Relaxed point defects in SrCa3O4 (I4/mmm)

Each is one defect in a periodic cell, named by the atoms that it adds and removes. Nearby atoms may have rearranged, and its site needn't be the most stable one. Unless it was free, the lattice is the bulk crystal's, which may come from another functional.

One O vacancy (Ca24O31Sr8, charge +2), loosely relaxed in r2SCAN:
63
Lattice="-9.81 0 0 0 -9.81 0 -4.905 -4.905 9.7637" pbc="T T T"
O -7.425 -7.353 2.317
O -2.378 -7.352 2.314
O -7.37 -2.448 2.332
O -2.434 -2.448 2.333
Ca -7.364 -9.792 2.441
Ca -2.442 -9.792 2.442
Ca -7.365 -4.913 2.441
Ca -2.443 -4.914 2.44
Ca -4.902 -2.45 2.435
O -9.806 -9.764 2.499
O -4.902 -9.781 2.51
Ca -4.904 -7.353 2.482
O -9.809 -4.945 2.499
O -4.904 -4.927 2.51
Ca -9.807 -2.448 2.46
Ca -9.808 -7.354 2.672
Sr -7.365 -2.45 4.839
O -4.904 -2.448 4.839
Sr -2.443 -2.45 4.841
Ca -9.809 -9.823 4.905
O -7.356 -9.807 4.878
Ca -4.902 -9.791 4.852
O -2.451 -9.807 4.879
Sr -12.27 -7.355 4.914
O -9.809 -7.356 4.917
Sr -7.347 -7.355 4.916
O -4.903 -7.354 4.875
Ca -9.809 -4.887 4.903
O -7.356 -4.902 4.879
Ca -4.903 -4.917 4.851
O -2.451 -4.903 4.878
O -9.809 -2.45 4.878
Ca -4.906 -12.26 7.084
O -9.81 -9.834 7.246
O -9.809 -4.877 7.245
Ca -9.809 -12.261 7.27
O -4.905 -9.85 7.258
Ca -12.271 -9.821 7.316
Ca -7.349 -9.82 7.315
Ca -9.811 -7.356 7.32
Ca -4.906 -7.358 7.294
Ca -12.269 -4.889 7.315
Ca -7.347 -4.889 7.318
O -4.904 -4.859 7.257
O -12.335 -12.261 7.441
O -7.289 -12.259 7.438
O -12.279 -7.355 7.421
O -7.343 -7.354 7.422
O -12.289 -14.65 9.76
O -7.33 -14.647 9.762
Ca -12.061 -12.259 9.76
O -9.808 -12.26 9.758
Ca -7.556 -12.261 9.758
O -12.288 -9.871 9.76
O -7.329 -9.868 9.76
Sr -9.809 -9.772 9.76
Sr -4.903 -9.725 9.76
Ca -12.236 -7.354 9.758
O -9.808 -7.354 9.76
Ca -7.381 -7.359 9.76
O -4.904 -7.355 9.759
Sr -4.905 -4.984 9.76
Sr -9.808 -4.938 9.759

One O vacancy (Ca24O31Sr8, charge +1, atomic moments summing to 0.2 μB), relaxed in r2SCAN:
63
Lattice="-9.81 0 0 0 -9.81 0 -4.905 -4.905 9.7637" pbc="T T T"
O -7.381 -7.354 2.341
O -2.426 -7.354 2.34
O -7.362 -2.449 2.343
O -2.444 -2.449 2.343
Ca -7.359 -9.8 2.44
Ca -2.448 -9.799 2.44
Ca -7.359 -4.909 2.439
Ca -2.448 -4.908 2.439
Ca -9.808 -2.449 2.444
Ca -4.903 -2.449 2.432
O -9.808 -9.786 2.511
O -4.903 -9.796 2.517
Ca -4.903 -7.353 2.465
O -9.808 -4.923 2.511
O -4.903 -4.911 2.517
Ca -9.809 -7.355 2.592
Ca -9.809 -9.818 4.89
O -7.356 -9.808 4.878
Ca -4.903 -9.796 4.865
O -2.451 -9.807 4.878
Sr -12.268 -7.354 4.9
O -9.809 -7.355 4.897
Sr -7.35 -7.355 4.9
O -4.903 -7.354 4.876
Ca -9.809 -4.893 4.889
O -7.356 -4.902 4.878
Ca -4.904 -4.912 4.866
O -2.451 -4.902 4.878
O -9.809 -2.45 4.879
Sr -7.363 -2.45 4.856
Sr -2.445 -2.45 4.856
O -4.904 -2.449 4.858
Ca -4.904 -12.259 7.163
O -9.809 -9.819 7.239
O -4.904 -9.828 7.245
O -9.809 -4.893 7.238
O -4.904 -4.881 7.245
Ca -9.81 -12.261 7.29
Ca -12.265 -9.814 7.316
Ca -7.354 -9.814 7.316
Ca -9.809 -7.355 7.323
Ca -4.904 -7.355 7.312
Ca -12.265 -4.895 7.316
Ca -7.353 -4.895 7.316
O -12.287 -12.26 7.415
O -7.332 -12.26 7.414
O -12.268 -7.355 7.412
O -7.35 -7.355 7.412
O -12.274 -14.681 9.76
O -7.343 -14.681 9.76
Ca -12.125 -12.26 9.76
O -9.808 -12.26 9.759
Ca -7.492 -12.26 9.759
O -12.274 -9.838 9.76
Sr -9.809 -9.785 9.76
O -7.344 -9.837 9.76
Sr -4.904 -9.773 9.76
Ca -12.253 -7.354 9.759
O -9.809 -7.355 9.76
Ca -7.364 -7.355 9.759
O -4.904 -7.354 9.76
Sr -9.809 -4.924 9.76
Sr -4.904 -4.935 9.76

One Sr vacancy (Ca24O32Sr7, charge -2), loosely relaxed in r2SCAN:
63
Lattice="-9.81 0 0 0 -9.81 0 -4.905 -4.905 9.7637" pbc="T T T"
O -7.374 -7.371 2.345
O -7.375 -2.435 2.349
O -2.438 -2.432 2.349
Ca -7.451 -9.808 2.356
Ca -2.355 -9.806 2.354
Ca -9.811 -7.452 2.355
Ca -4.907 -7.382 2.409
O -2.438 -7.368 2.35
Ca -7.378 -4.904 2.408
Ca -2.42 -4.901 2.411
Ca -9.811 -2.358 2.354
Ca -4.907 -2.424 2.412
O -4.904 -9.807 2.517
O -9.804 -4.906 2.519
O -4.9 -4.904 2.484
O -9.809 -9.811 2.671
O -4.9 -7.36 4.832
O -7.362 -4.901 4.833
Ca -4.903 -4.901 4.818
O -2.445 -4.904 4.834
O -4.902 -2.443 4.831
O -9.808 -12.267 4.918
Sr -7.354 -12.257 4.878
O -12.269 -9.809 4.919
Ca -9.81 -9.808 4.937
O -7.352 -9.806 4.926
Ca -4.906 -9.808 4.875
Sr -12.256 -7.357 4.878
O -9.805 -7.351 4.922
Sr -7.353 -7.354 4.874
Ca -9.81 -4.904 4.877
Sr -2.451 -2.452 4.875
O -4.903 -4.902 7.082
O -4.902 -9.806 7.233
O -9.812 -4.903 7.234
Ca -9.803 -12.287 7.342
Ca -12.286 -9.803 7.342
O -9.808 -9.809 7.271
Ca -7.327 -9.808 7.347
Ca -9.81 -7.33 7.345
Ca -4.897 -12.358 7.401
O -12.272 -12.271 7.4
O -7.337 -12.276 7.405
O -12.28 -7.337 7.405
O -7.345 -7.34 7.402
Ca -4.907 -7.261 7.398
Ca -12.355 -4.898 7.398
Ca -7.259 -4.906 7.397
Ca -7.266 -12.353 9.76
Ca -12.35 -12.348 9.752
O -9.814 -12.26 9.758
O -4.905 -12.207 9.759
O -12.26 -9.807 9.758
Sr -9.808 -9.806 9.76
O -7.357 -9.804 9.762
Sr -4.904 -9.807 9.759
O -14.709 -7.407 9.758
O -9.806 -7.354 9.761
Ca -12.346 -7.267 9.758
Ca -7.263 -7.27 9.757
O -12.207 -4.903 9.76
Sr -9.806 -4.903 9.758
O -7.407 -4.903 9.758

One Sr vacancy (Ca24O32Sr7, charge -1, atomic moments summing to 0.8 μB), relaxed in r2SCAN:
63
Lattice="-9.81 0 0 0 -9.81 0 -4.905 -4.905 9.7637" pbc="T T T"
O -7.373 -7.372 2.344
O -2.441 -7.367 2.346
O -7.368 -2.439 2.346
O -2.436 -2.435 2.344
Ca -7.445 -9.811 2.397
Ca -2.362 -9.806 2.399
Ca -9.813 -7.446 2.397
Ca -4.906 -7.38 2.424
Ca -7.379 -4.905 2.424
Ca -2.426 -4.902 2.425
Ca -9.808 -2.363 2.398
Ca -4.904 -2.427 2.424
O -4.903 -9.808 2.513
O -9.807 -4.904 2.513
O -4.902 -4.903 2.489
O -9.809 -9.81 2.663
O -4.902 -7.359 4.848
O -7.36 -4.903 4.849
Ca -4.903 -4.901 4.82
O -2.444 -4.903 4.848
O -4.902 -2.443 4.847
O -9.807 -12.267 4.905
O -12.268 -9.808 4.905
Ca -9.81 -9.808 4.932
O -7.351 -9.808 4.905
Ca -4.904 -9.807 4.876
O -9.807 -7.35 4.905
Sr -7.355 -7.356 4.876
Sr -2.449 -7.356 4.876
Ca -9.808 -4.903 4.876
Sr -7.354 -2.451 4.876
Sr -2.45 -2.451 4.876
O -4.9 -4.901 7.09
O -4.902 -9.806 7.24
O -9.807 -4.902 7.24
Ca -9.81 -12.284 7.329
Ca -12.283 -9.808 7.328
O -9.807 -9.808 7.264
Ca -7.33 -9.805 7.329
Ca -9.806 -7.331 7.33
O -12.276 -12.275 7.407
O -7.345 -12.27 7.406
Ca -4.905 -12.348 7.356
O -12.271 -7.343 7.406
O -7.339 -7.337 7.408
Ca -4.899 -7.265 7.357
Ca -12.346 -4.904 7.355
Ca -7.264 -4.898 7.357
O -7.432 -14.697 9.759
Ca -12.31 -12.311 9.757
O -9.816 -12.265 9.759
Ca -7.311 -12.304 9.758
O -4.918 -12.186 9.758
O -12.266 -9.816 9.759
Sr -9.809 -9.808 9.759
O -7.351 -9.799 9.759
Sr -4.904 -9.808 9.759
O -14.697 -7.429 9.759
O -9.8 -7.35 9.759
Ca -12.304 -7.312 9.758
Ca -7.304 -7.306 9.758
O -12.186 -4.918 9.758
Sr -9.809 -4.903 9.759

One Ca vacancy (Ca23O32Sr8, charge -2), loosely relaxed in r2SCAN:
63
Lattice="-9.81 0 0 0 -9.81 0 -4.905 -4.905 9.7637" pbc="T T T"
Sr -4.903 -9.795 0.023
Ca -7.404 -7.357 0.006
Ca -2.402 -7.356 0.008
Sr -4.901 -4.921 0.023
Ca -7.381 -2.453 0.007
O -4.903 -2.453 0.021
Ca -2.424 -2.452 0.007
Sr -9.809 -9.74 0.08
Sr -9.808 -4.975 0.081
O -7.172 -7.355 2.314
O -2.629 -7.357 2.317
O -7.335 -2.451 2.341
O -2.473 -2.451 2.343
Ca -7.412 -9.754 2.438
Ca -2.394 -9.755 2.438
Ca -4.9 -7.358 2.429
Ca -7.413 -4.96 2.44
Ca -2.396 -4.962 2.436
Ca -9.809 -2.454 2.445
Ca -4.904 -2.452 2.436
O -4.903 -9.831 2.531
O -4.904 -4.882 2.531
O -9.807 -9.992 2.559
O -9.809 -4.725 2.559
Sr -12.191 -7.357 4.795
Sr -7.428 -7.359 4.795
Sr -12.245 -2.453 4.85
Sr -7.372 -2.454 4.85
O -9.809 -12.262 4.931
O -12.258 -9.804 4.879
Ca -9.807 -9.763 4.867
O -7.354 -9.804 4.881
Ca -4.902 -9.784 4.866
O -4.904 -7.357 4.901
Ca -9.808 -4.956 4.867
O -12.26 -4.911 4.878
O -7.355 -4.912 4.881
Ca -4.903 -4.931 4.867
O -4.903 -2.451 4.851
O -9.809 -7.357 5.136
O -4.902 -9.797 7.228
O -4.903 -4.919 7.229
Ca -9.809 -12.263 7.319
Ca -4.905 -12.263 7.265
Ca -12.267 -9.803 7.322
O -9.808 -9.822 7.264
Ca -7.349 -9.802 7.32
Ca -4.903 -7.358 7.319
Ca -12.267 -4.912 7.318
O -9.809 -4.892 7.264
Ca -7.35 -4.912 7.32
O -12.249 -12.262 7.372
O -7.368 -12.261 7.373
O -12.275 -7.358 7.41
Ca -9.807 -7.357 7.37
O -7.341 -7.357 7.41
O -4.903 -12.263 9.499
O -9.808 -12.263 9.708
O -4.903 -7.357 9.738
O -12.267 -9.81 9.76
O -7.348 -9.808 9.757
O -12.267 -4.904 9.758
O -7.349 -4.902 9.758

One interstitial O atom (Ca24O33Sr8, charge -2), loosely relaxed in r2SCAN:
65
Lattice="-9.81 0 0 0 -9.81 0 -4.905 -4.905 9.7637" pbc="T T T"
Sr -0.022 -0.025 0.023
Sr -4.849 -4.852 0.076
Ca -2.451 -2.454 0.125
O -3.589 -3.597 1.531
O -7.41 -7.412 2.335
O -2.456 -7.348 2.343
O -7.343 -2.459 2.344
Ca -7.353 -9.797 2.425
Ca -9.795 -7.355 2.425
Ca -4.947 -7.4 2.428
Ca -7.395 -4.95 2.429
O -4.906 -9.809 2.53
O -9.683 -9.685 2.523
Ca -2.426 -9.708 2.451
Ca -2.403 -5 2.485
O -9.805 -4.908 2.53
Ca -9.705 -2.429 2.45
Ca -4.994 -2.405 2.479
O -1.982 -1.985 2.521
O -5.225 -5.23 2.709
O -7.348 -9.821 4.85
Sr -2.435 -2.437 4.818
O -9.772 -12.268 4.933
O -12.266 -9.774 4.933
Ca -9.818 -9.82 4.858
Ca -4.892 -9.816 4.896
Sr -7.355 -7.356 4.861
O -4.911 -7.427 4.938
Sr -2.466 -7.351 4.887
O -9.819 -7.35 4.851
Ca -9.813 -4.896 4.897
O -7.423 -4.913 4.939
Ca -4.932 -4.934 4.897
O -2.473 -4.905 4.903
Sr -7.347 -2.469 4.885
O -4.903 -2.475 4.902
O -9.807 -9.812 7.204
O -4.88 -9.841 7.228
O -9.837 -4.886 7.229
Ca -4.903 -12.276 7.323
Ca -9.813 -12.246 7.33
Ca -12.241 -9.815 7.332
Ca -7.361 -9.824 7.29
Ca -9.821 -7.366 7.292
Ca -4.93 -7.38 7.335
Ca -12.272 -4.905 7.324
Ca -7.376 -4.934 7.336
O -4.918 -4.922 7.261
O -12.264 -12.266 7.394
O -7.357 -12.337 7.359
O -12.333 -7.359 7.36
O -7.37 -7.373 7.39
O -7.26 -10.047 9.501
O -10.042 -7.262 9.507
O -12.287 -14.692 9.742
O -14.688 -12.29 9.742
Ca -12.248 -12.252 9.745
O -9.823 -12.27 9.749
Ca -7.358 -12.289 9.719
Ca -12.285 -7.363 9.719
O -4.896 -7.381 9.743
O -7.377 -4.899 9.744
O -12.269 -9.827 9.75
Sr -4.915 -9.827 9.755
Sr -9.823 -4.916 9.755

One interstitial O atom (Ca24O33Sr8, charge -1, atomic moments summing to 0.9 μB), loosely relaxed in r2SCAN:
65
Lattice="-9.81 0 0 0 -9.81 0 -4.905 -4.905 9.7637" pbc="T T T"
Sr -0.028 -0.032 0.005
Ca -2.473 -2.476 0.085
Sr -4.825 -4.829 0.155
O -3.425 -3.428 1.951
O -7.402 -7.406 2.341
O -2.453 -7.397 2.34
O -7.392 -2.456 2.341
O -1.987 -1.991 2.34
Ca -7.384 -9.774 2.43
Ca -2.453 -9.688 2.426
Ca -9.77 -7.387 2.429
Ca -4.956 -7.398 2.429
Ca -7.397 -4.96 2.429
Ca -9.683 -2.456 2.426
O -4.928 -9.799 2.527
O -9.727 -9.729 2.526
Ca -2.316 -5.136 2.491
O -9.798 -4.931 2.526
Ca -5.131 -2.317 2.49
O -5.172 -5.174 2.598
Sr -2.477 -2.48 4.715
Ca -4.924 -4.928 4.847
O -4.93 -12.257 4.882
Ca -9.82 -9.823 4.871
O -7.358 -9.826 4.865
Ca -4.906 -9.81 4.903
O -2.456 -9.821 4.889
O -9.824 -7.361 4.866
Sr -7.367 -7.37 4.883
O -4.918 -7.401 4.902
Sr -2.47 -7.383 4.907
O -12.253 -4.935 4.882
Ca -9.805 -4.91 4.903
O -7.397 -4.92 4.902
O -9.817 -2.459 4.889
Sr -7.378 -2.472 4.907
O -9.816 -9.82 7.237
O -4.9 -9.835 7.229
O -9.832 -4.904 7.229
O -4.918 -4.922 7.228
Ca -4.894 -12.285 7.303
Ca -9.837 -12.248 7.316
Ca -12.244 -9.839 7.316
Ca -7.376 -9.823 7.329
Ca -9.819 -7.379 7.33
Ca -4.926 -7.376 7.327
Ca -12.281 -4.896 7.303
Ca -7.373 -4.93 7.328
O -12.27 -12.272 7.357
O -7.365 -12.299 7.375
O -12.294 -7.366 7.374
O -7.37 -7.374 7.402
O -7.293 -9.95 9.625
O -9.947 -7.297 9.626
O -12.285 -14.702 9.741
O -7.383 -14.689 9.72
O -14.698 -12.288 9.741
Ca -12.251 -12.255 9.735
Ca -7.362 -12.276 9.713
O -9.826 -12.241 9.734
Sr -14.699 -9.829 9.741
O -12.237 -9.83 9.735
O -14.688 -7.386 9.72
Ca -12.273 -7.366 9.713
Sr -9.825 -4.893 9.741

One interstitial Sr atom (Ca24O32Sr9, charge +2), loosely relaxed in r2SCAN:
65
Lattice="-9.81 0 0 0 -9.81 0 -4.905 -4.905 9.7637" pbc="T T T"
O -4.912 -7.428 0.002
O -7.427 -4.916 0
Sr -0.023 -4.902 0.001
Sr -4.9 -0.028 0
Sr -3.678 -3.689 1.383
O -7.365 -7.368 2.343
Ca -7.419 -9.736 2.438
Ca -9.731 -7.424 2.436
Ca -4.924 -7.378 2.438
O -2.408 -7.427 2.375
Ca -7.376 -4.928 2.435
O -7.425 -2.409 2.376
O -2.276 -2.277 2.383
O -9.784 -9.786 2.507
O -4.941 -9.758 2.545
Ca -2.423 -9.779 2.467
O -9.754 -4.943 2.545
Ca -9.778 -2.426 2.468
O -5.027 -5.028 2.584
Ca -2.105 -5.29 2.745
Ca -5.286 -2.111 2.738
O -4.937 -12.242 4.908
Ca -9.813 -9.817 4.858
O -7.342 -9.807 4.857
O -2.479 -9.831 4.891
Ca -4.919 -9.739 4.926
O -4.886 -7.353 4.898
O -9.807 -7.341 4.857
Sr -7.346 -7.348 4.874
O -12.238 -4.94 4.912
Ca -9.734 -4.921 4.927
O -7.349 -4.887 4.896
Ca -4.921 -4.925 4.903
O -9.827 -2.481 4.892
Sr -2.459 -2.463 4.88
Sr -7.424 -12.247 4.95
Sr -12.245 -7.428 4.952
O -9.814 -9.819 7.138
O -4.919 -9.794 7.246
O -9.792 -4.924 7.246
O -4.891 -4.894 7.245
Ca -9.831 -12.352 7.271
Ca -4.911 -12.254 7.328
Ca -12.346 -9.832 7.271
Ca -7.36 -9.808 7.294
Ca -9.805 -7.366 7.296
Ca -4.853 -7.333 7.285
Ca -12.252 -4.913 7.33
Ca -7.332 -4.855 7.283
O -7.37 -12.258 7.409
O -12.247 -12.248 7.408
O -12.255 -7.371 7.409
O -7.329 -7.332 7.369
Sr -10.051 -10.05 9.427
Ca -7.078 -7.081 9.555
O -7.33 -14.677 9.719
Ca -7.367 -12.284 9.748
O -7.399 -9.878 9.707
Ca -12.276 -7.37 9.748
O -9.866 -7.405 9.712
O -14.672 -7.333 9.72
Sr -14.665 -14.667 9.757
Ca -12.31 -12.313 9.753
O -4.907 -12.251 9.76
O -12.249 -4.91 9.761

One interstitial Ca atom (Ca25O32Sr8, charge +2), loosely relaxed in r2SCAN:
65
Lattice="-9.81 0 0 0 -9.81 0 -4.905 -4.905 9.7637" pbc="T T T"
O -4.909 -7.43 0.006
O -0.004 -7.341 0.005
O -7.427 -4.912 0.005
O -2.514 -4.929 0.009
Sr -0.032 -4.9 -0.001
O -4.921 -2.519 0.008
O -7.338 -0.007 0.005
Ca -3.678 -3.684 1.318
O -7.356 -7.359 2.342
O -2.359 -2.364 2.346
Ca -7.412 -9.75 2.446
Ca -9.746 -7.416 2.445
Ca -4.915 -7.369 2.438
O -2.413 -7.417 2.381
Ca -7.366 -4.918 2.438
O -7.413 -2.414 2.381
O -9.801 -9.805 2.508
O -4.94 -9.769 2.544
Ca -2.434 -9.791 2.464
O -9.764 -4.943 2.544
O -4.938 -4.938 2.529
Ca -9.788 -2.437 2.463
Ca -2.162 -5.231 2.702
Ca -5.226 -2.169 2.7
Sr -7.421 -12.245 4.945
O -4.94 -12.232 4.91
Ca -9.817 -9.821 4.864
O -7.353 -9.805 4.872
O -2.48 -9.839 4.882
Ca -4.925 -9.745 4.92
Sr -12.243 -7.424 4.945
O -9.802 -7.355 4.871
Sr -7.344 -7.349 4.872
O -4.884 -7.338 4.881
O -12.229 -4.943 4.911
Ca -9.742 -4.928 4.921
O -7.336 -4.887 4.882
Ca -4.909 -4.912 4.887
O -9.836 -2.483 4.882
Sr -2.468 -2.471 4.874
O -9.817 -9.82 7.158
O -4.923 -9.792 7.247
O -9.788 -4.925 7.247
O -4.89 -4.894 7.232
Ca -9.832 -12.344 7.273
Ca -4.914 -12.255 7.331
Ca -12.341 -9.835 7.273
Ca -7.364 -9.801 7.299
Ca -9.798 -7.366 7.3
Ca -4.852 -7.335 7.283
Ca -12.251 -4.917 7.331
Ca -7.331 -4.854 7.284
O -12.252 -12.256 7.404
O -7.372 -12.245 7.419
O -12.242 -7.376 7.419
O -7.327 -7.331 7.371
Sr -10.034 -10.036 9.47
Ca -7.104 -7.106 9.568
Sr -14.663 -14.666 9.749
O -7.329 -14.683 9.731
O -14.68 -7.332 9.73
Ca -12.308 -12.311 9.752
Ca -7.364 -12.285 9.759
Ca -12.282 -7.366 9.758
Sr -9.803 -4.941 9.763

O in place of one Sr atom (Ca24O33Sr7, charge -2), loosely relaxed in r2SCAN:
64
Lattice="-9.81 0 0 0 -9.81 0 -4.905 -4.905 9.7637" pbc="T T T"
Ca -7.534 -9.806 2.33
Ca -9.839 -7.482 2.299
O -7.394 -7.377 2.344
O -7.414 -2.434 2.339
Ca -2.371 -9.815 2.375
Ca -4.931 -7.396 2.416
O -2.468 -7.378 2.353
Ca -7.419 -4.914 2.429
Ca -2.45 -4.91 2.415
Ca -9.84 -2.365 2.36
Ca -4.934 -2.422 2.412
O -2.467 -2.44 2.351
O -4.911 -9.813 2.507
O -9.839 -4.899 2.528
O -4.937 -4.909 2.48
O -9.866 -9.823 2.708
O -4.933 -7.374 4.818
O -7.394 -4.906 4.813
Ca -4.932 -4.908 4.805
O -2.478 -4.907 4.84
O -4.934 -2.451 4.809
O -9.838 -12.281 4.935
Ca -9.838 -9.815 4.948
O -7.385 -9.81 4.91
Ca -4.936 -9.819 4.868
O -2.489 -9.813 4.94
O -9.839 -7.358 4.945
Sr -7.388 -7.359 4.876
Sr -2.478 -7.358 4.877
Ca -9.839 -4.916 4.889
Sr -7.384 -2.45 4.876
Sr -2.483 -2.457 4.878
O -4.963 -4.918 7.045
O -4.935 -9.812 7.227
O -9.818 -4.91 7.25
Ca -9.832 -12.304 7.337
Ca -12.325 -9.819 7.325
O -9.843 -9.817 7.274
Ca -7.355 -9.815 7.338
Ca -9.838 -7.329 7.343
Ca -4.93 -12.379 7.449
O -12.294 -12.283 7.407
O -7.369 -12.284 7.401
O -12.318 -7.338 7.413
O -7.367 -7.348 7.407
Ca -4.934 -7.268 7.396
Ca -12.442 -4.9 7.424
Ca -7.28 -4.91 7.381
O -13.365 -14.313 9.757
Ca -12.343 -12.27 9.757
O -9.845 -12.278 9.759
Ca -7.305 -12.326 9.759
O -5.014 -12.126 9.757
O -12.277 -9.808 9.759
Sr -9.812 -9.814 9.759
O -7.386 -9.796 9.759
Sr -4.935 -9.792 9.76
Ca -12.356 -7.388 9.758
O -9.839 -7.36 9.76
O -4.92 -7.417 9.758
Ca -7.265 -7.291 9.762
O -11.967 -5.038 9.758
Sr -9.682 -4.919 9.76
O -7.354 -4.907 9.759

O in place of one Sr atom (Ca24O33Sr7, charge -4), loosely relaxed in r2SCAN:
64
Lattice="-9.81 0 0 0 -9.81 0 -4.905 -4.905 9.7637" pbc="T T T"
Ca -7.921 -7.727 0.047
O -4.736 -7.381 0.03
Sr -4.955 -4.962 0.015
Sr -4.884 -9.806 0.063
O -9.456 -8.816 1.332
Ca -1.54 -9.746 1.918
Ca -9.793 -2.654 2.247
Ca -7.722 -9.848 2.275
O -2.343 -7.356 2.337
O -7.333 -2.54 2.267
O -2.424 -2.537 2.256
Ca -4.937 -7.461 2.367
O -7.296 -7.226 2.381
Ca -7.309 -4.909 2.375
Ca -2.491 -4.922 2.379
Ca -4.914 -2.363 2.38
O -5.172 -9.813 2.522
O -9.797 -4.906 2.528
O -4.882 -4.904 2.476
Ca -9.773 -7.164 2.576
O -9.706 -10.594 3.178
Sr -12.18 -12.184 4.739
Sr -7.507 -12.192 4.763
Ca -4.92 -9.789 4.82
Sr -2.479 -7.408 4.844
O -4.898 -7.339 4.784
O -7.364 -4.888 4.822
Ca -4.905 -4.877 4.771
O -2.451 -4.913 4.797
O -4.923 -2.418 4.751
O -9.808 -7.388 4.941
Sr -7.327 -7.365 4.872
O -7.368 -9.775 5.029
Ca -9.819 -4.907 4.962
O -12.269 -9.799 5.077
Ca -9.836 -9.804 5.113
O -9.852 -2.685 5.206
O -4.91 -4.901 7.01
Ca -4.942 -12.31 7.153
O -4.927 -9.675 7.162
O -7.402 -12.277 7.304
O -9.814 -4.991 7.276
Ca -12.341 -4.9 7.319
Ca -7.273 -4.877 7.334
O -12.322 -12.31 7.378
Ca -9.859 -12.344 7.438
Ca -12.342 -9.871 7.388
O -9.829 -9.831 7.364
Ca -7.323 -9.84 7.355
O -12.278 -7.356 7.359
Ca -9.827 -7.339 7.381
O -7.364 -7.347 7.367
Ca -4.91 -7.236 7.359
O -5.07 -11.924 9.259
O -12.127 -5.004 9.603
O -7.401 -4.937 9.622
Ca -7.217 -12.335 9.693
Sr -4.924 -9.746 9.691
O -9.793 -7.381 9.742
O -4.942 -7.358 9.698
Ca -12.328 -7.277 9.703
Ca -7.338 -7.306 9.703
O -7.387 -9.772 9.755
O -12.305 -9.721 9.757

O in place of one Sr atom (Ca24O33Sr7, charge -1, atomic moments summing to 0.9 μB), loosely relaxed in r2SCAN:
64
Lattice="-9.81 0 0 0 -9.81 0 -4.905 -4.905 9.7637" pbc="T T T"
O -7.387 -7.382 2.34
O -2.454 -7.372 2.344
O -2.465 -2.451 2.345
O -7.397 -2.425 2.338
Ca -7.498 -9.806 2.439
Ca -2.368 -9.816 2.375
Ca -9.823 -7.463 2.395
Ca -4.926 -7.391 2.421
Ca -7.412 -4.908 2.437
Ca -2.451 -4.913 2.419
Ca -9.831 -2.359 2.385
Ca -4.931 -2.424 2.419
O -4.938 -9.812 2.503
O -9.836 -4.912 2.515
O -4.933 -4.907 2.477
O -9.856 -9.817 2.716
O -4.928 -7.372 4.835
O -7.397 -4.908 4.825
Ca -4.938 -4.911 4.799
O -4.927 -2.448 4.839
O -9.833 -12.279 4.918
O -7.382 -9.813 4.892
Ca -4.929 -9.814 4.872
O -2.49 -9.813 4.928
O -9.833 -7.356 4.915
Sr -7.379 -7.357 4.889
Sr -2.477 -7.364 4.869
Ca -9.835 -4.91 4.881
O -2.477 -4.908 4.863
Sr -7.38 -2.459 4.884
Sr -2.474 -2.451 4.863
Ca -9.841 -9.816 4.955
O -4.948 -4.911 7.038
O -4.929 -9.817 7.239
Ca -9.834 -12.297 7.33
Ca -12.314 -9.814 7.315
O -9.837 -9.814 7.277
Ca -7.353 -9.814 7.337
Ca -9.837 -7.331 7.336
Ca -12.401 -4.902 7.314
O -9.84 -4.909 7.251
Ca -4.921 -12.366 7.36
O -12.294 -12.287 7.412
O -7.362 -12.274 7.408
O -7.371 -7.353 7.411
O -12.303 -7.331 7.415
Ca -4.927 -7.263 7.372
Ca -7.271 -4.907 7.38
O -7.424 -14.707 9.759
O -13.52 -14.454 9.756
O -9.849 -12.276 9.759
Ca -7.309 -12.34 9.758
O -14.695 -12.181 9.758
Ca -12.31 -12.219 9.758
O -12.278 -9.812 9.758
Sr -9.804 -9.808 9.76
O -7.368 -9.82 9.761
Sr -4.938 -9.808 9.759
O -14.702 -7.448 9.76
Ca -12.336 -7.403 9.759
O -9.867 -7.348 9.761
Ca -7.276 -7.272 9.76
O -12.11 -4.916 9.758
Sr -9.752 -4.914 9.759

O in place of one Sr atom (Ca24O33Sr7, charge -3, atomic moments summing to 0.9 μB), loosely relaxed in r2SCAN:
64
Lattice="-9.81 0 0 0 -9.81 0 -4.905 -4.905 9.7637" pbc="T T T"
Sr -4.897 -9.816 0.013
Ca -7.675 -7.597 0
Sr -4.927 -4.943 0
O -9.698 -8.965 1.172
Ca -1.938 -9.777 2.103
Ca -7.633 -9.806 2.228
O -2.411 -7.354 2.335
O -7.354 -7.303 2.345
Ca -9.794 -2.539 2.324
O -7.356 -2.498 2.298
O -2.432 -2.467 2.296
Ca -4.913 -7.447 2.368
Ca -7.337 -4.909 2.385
Ca -2.479 -4.909 2.389
Ca -4.912 -2.381 2.382
O -5.083 -9.813 2.505
Ca -9.798 -7.244 2.483
O -9.814 -4.907 2.515
O -4.899 -4.908 2.486
O -9.735 -10.269 2.98
Sr -7.399 -12.228 4.815
Sr -2.423 -12.224 4.81
Ca -4.912 -9.802 4.834
O -4.904 -7.356 4.794
O -7.36 -4.902 4.821
Ca -4.907 -4.9 4.798
O -2.448 -4.908 4.81
O -4.907 -2.44 4.795
O -9.809 -7.37 4.903
Sr -7.341 -7.374 4.867
Sr -2.468 -7.393 4.854
Ca -9.81 -4.902 4.913
O -12.261 -9.809 5.01
Ca -9.816 -9.827 5.046
O -7.358 -9.799 5.011
O -9.818 -2.579 5.047
O -4.906 -4.912 7.031
O -4.914 -9.761 7.193
O -9.814 -4.951 7.229
Ca -4.922 -12.335 7.26
O -9.82 -9.82 7.315
Ca -12.351 -4.908 7.344
O -12.287 -12.29 7.391
Ca -9.825 -12.328 7.376
O -7.362 -12.278 7.358
Ca -12.319 -9.835 7.365
Ca -7.325 -9.826 7.351
O -12.273 -7.359 7.375
O -7.355 -7.357 7.38
Ca -9.816 -7.332 7.361
Ca -4.906 -7.254 7.37
Ca -7.265 -4.898 7.356
O -4.963 -12.036 9.48
O -12.144 -4.971 9.64
Ca -7.215 -12.364 9.72
Sr -4.908 -9.766 9.714
O -9.793 -7.377 9.74
O -4.916 -7.412 9.72
Ca -12.339 -7.285 9.719
Ca -7.298 -7.301 9.718
O -7.44 -4.944 9.657
O -9.73 -12.289 9.76
O -12.278 -9.784 9.759
O -7.367 -9.801 9.76
